Relaxed point defects in Zr14N19 (Cmcm)

Each is one defect in a periodic cell, named by the atoms that it adds and removes. Nearby atoms may have rearranged, and its site needn't be the most stable one. Unless it was free, the lattice is the bulk crystal's, which may come from another functional.

One interstitial H atom (HN114Zr84), relaxed in r2SCAN with the lattice free:
199
Lattice="0 -10.4821 0.0022 4.7088 -15.7231 0.0033 0 -0.0102 49.1123" pbc="T T T"
N 3.14 -14.228 0.477
N 1.571 -8.987 0.476
N 0.001 -3.746 0.475
Zr 3.14 -18.212 1.697
Zr 1.571 -12.971 1.696
Zr 0.001 -7.73 1.694
N 3.14 -11.523 1.898
N 1.571 -6.282 1.896
N 0.001 -1.041 1.895
N 3.14 -14.164 3.17
N 1.571 -8.923 3.168
N 0.001 -3.682 3.167
Zr 3.14 -20.821 3.674
Zr 1.571 -15.58 3.673
Zr 0.001 -10.339 3.672
N 3.14 -16.928 4.572
N 1.571 -11.687 4.571
N 0.001 -6.446 4.57
Zr 3.14 -13.107 5.195
Zr 1.571 -7.866 5.194
Zr 0.001 -2.625 5.193
N 3.14 -19.807 5.712
N 1.571 -14.566 5.711
N 0.001 -9.325 5.71
Zr 3.14 -15.82 6.99
Zr 1.571 -10.578 6.988
Zr 0.001 -5.337 6.987
N 3.14 -12.032 7.07
N 1.571 -6.791 7.068
N 0.001 -1.55 7.067
N 3.14 -19.861 8.385
N 1.571 -14.62 8.383
N 0.001 -9.379 8.382
Zr 3.14 -13.181 8.891
Zr 1.571 -7.94 8.89
Zr 0.001 -2.699 8.889
N 3.14 -17.052 9.698
N 1.571 -11.812 9.697
N 0.001 -6.571 9.696
Zr 3.14 -20.899 10.418
Zr 1.571 -15.658 10.417
Zr 0.001 -10.417 10.416
N 3.14 -14.208 10.926
N 1.571 -8.967 10.925
N 0.001 -3.726 10.924
Zr 3.14 -18.224 12.264
Zr 1.571 -12.983 12.262
N 3.14 -11.53 12.266
Zr 0.002 -7.742 12.261
N 1.571 -6.289 12.264
N 0.002 -1.047 12.263
N 3.14 -14.205 13.604
N 1.571 -8.964 13.603
N 0.001 -3.723 13.602
Zr 3.14 -20.894 14.113
Zr 1.571 -15.654 14.114
Zr 0.001 -10.413 14.113
N 3.14 -17.047 14.84
N 1.571 -11.805 14.841
N 0.001 -6.564 14.84
Zr 3.14 -13.176 15.637
Zr 1.571 -7.935 15.638
Zr 0.001 -2.694 15.636
N 3.14 -19.857 16.148
N 1.571 -14.616 16.148
N 0.002 -9.375 16.147
Zr 3.14 -15.819 17.534
N 3.14 -12.03 17.464
Zr 1.57 -10.575 17.534
N 1.571 -6.788 17.462
Zr 0.002 -5.334 17.533
N 0.001 -1.547 17.461
N 3.14 -19.807 18.818
N 1.571 -14.566 18.827
N 0.001 -9.324 18.826
Zr 3.14 -13.117 19.33
Zr 1.572 -7.865 19.335
Zr 0 -2.624 19.334
N 3.14 -16.933 19.98
N 1.569 -11.693 19.975
N 0.003 -6.452 19.974
Zr 3.14 -20.833 20.84
Zr 1.571 -15.577 20.865
Zr 0.001 -10.336 20.864
N 4.697 -19.403 21.371
N 3.14 -14.161 21.37
N 1.584 -8.921 21.368
N 4.686 -16.769 22.649
N 3.14 -11.508 22.641
N 1.595 -6.287 22.647
Zr 3.14 -18.247 22.771
Zr 1.573 -12.943 22.838
Zr 0 -7.702 22.837
N 4.704 -19.454 24.088
N 3.14 -14.218 24.053
N 1.577 -8.972 24.086
Zr 0.044 -10.44 24.51
Zr 1.528 -5.199 24.509
Zr 3.14 -20.949 24.558
N 4.699 -22.449 25.026
N 1.582 -11.967 25.024
N 3.14 -17.172 25.107
H 3.14 -16.726 26.052
Zr 3.14 -13.217 26.24
Zr 1.533 -8.045 26.284
Zr 0.039 -2.804 26.283
N 4.694 -25.19 26.454
N 3.14 -19.93 26.474
N 1.587 -14.708 26.452
N 4.706 -22.539 27.73
N 3.14 -17.273 27.743
N 1.575 -12.057 27.728
Zr 3.14 -10.637 28.241
Zr 1.564 -5.39 28.26
Zr 0.008 -0.149 28.259
N 1.57 -9.277 29.119
N 0.002 -4.036 29.118
N 3.14 -14.532 29.152
Zr 4.708 -23.588 29.776
Zr 3.14 -18.349 29.773
Zr 1.573 -13.106 29.773
N 3.14 -11.648 30.282
N 1.566 -6.409 30.279
N 0.006 -1.168 30.278
N 3.14 -19.424 31.638
Zr 3.14 -15.631 31.564
N 1.569 -14.184 31.643
Zr 1.572 -10.4 31.576
N 0.003 -8.943 31.642
Zr 0 -5.159 31.575
N 3.14 -11.596 32.958
N 1.57 -6.356 32.956
N 0.003 -1.115 32.955
Zr 3.14 -18.275 33.465
Zr 1.57 -13.038 33.47
Zr 0.002 -7.797 33.469
N 3.14 -14.407 34.266
N 1.571 -9.168 34.261
N 0.001 -3.926 34.26
Zr 3.14 -10.557 34.992
Zr 1.571 -5.32 34.992
Zr 0.001 -0.078 34.991
N 3.14 -17.249 35.501
N 1.571 -12.007 35.501
N 0.001 -6.766 35.5
N 3.14 -19.924 36.841
N 1.571 -14.683 36.84
Zr 3.14 -13.229 36.843
N 0.002 -9.442 36.838
Zr 1.571 -7.988 36.844
Zr 0.001 -2.747 36.843
N 3.14 -17.245 38.181
N 1.571 -12.004 38.179
N 0.001 -6.763 38.178
Zr 3.14 -10.554 38.688
Zr 1.571 -5.313 38.687
Zr 0.001 -0.072 38.686
N 3.14 -14.4 39.408
N 1.571 -9.159 39.406
N 0.001 -3.918 39.405
Zr 3.14 -18.272 40.216
Zr 1.571 -13.031 40.215
Zr 0.001 -7.79 40.214
N 3.14 -11.592 40.722
N 1.571 -6.351 40.721
N 0.001 -1.11 40.72
N 3.14 -19.422 42.037
N 1.571 -14.181 42.036
N 0.001 -8.94 42.035
Zr 3.14 -15.634 42.118
Zr 1.571 -10.393 42.117
Zr 0.001 -5.152 42.116
N 3.14 -11.646 43.395
N 1.571 -6.405 43.394
N 0.001 -1.164 43.393
Zr 3.14 -18.346 43.911
Zr 1.571 -13.105 43.91
Zr 0.001 -7.864 43.909
N 3.14 -14.526 44.534
N 1.571 -9.284 44.533
N 0.001 -4.043 44.532
Zr 3.14 -10.633 45.432
Zr 1.571 -5.392 45.431
Zr 0.001 -0.151 45.43
N 3.14 -17.29 45.937
N 1.571 -12.049 45.936
N 0.001 -6.808 45.935
N 3.14 -19.93 47.209
N 1.571 -14.689 47.208
N 0.001 -9.448 47.207
Zr 3.14 -13.242 47.41
Zr 1.571 -8 47.409
Zr 0.001 -2.759 47.408
N 3.14 -17.225 48.63
N 1.571 -11.984 48.629
N 0.001 -6.743 48.628
Zr 3.14 -20.973 49.111
Zr 1.571 -15.732 49.11
Zr 0.001 -10.491 49.108
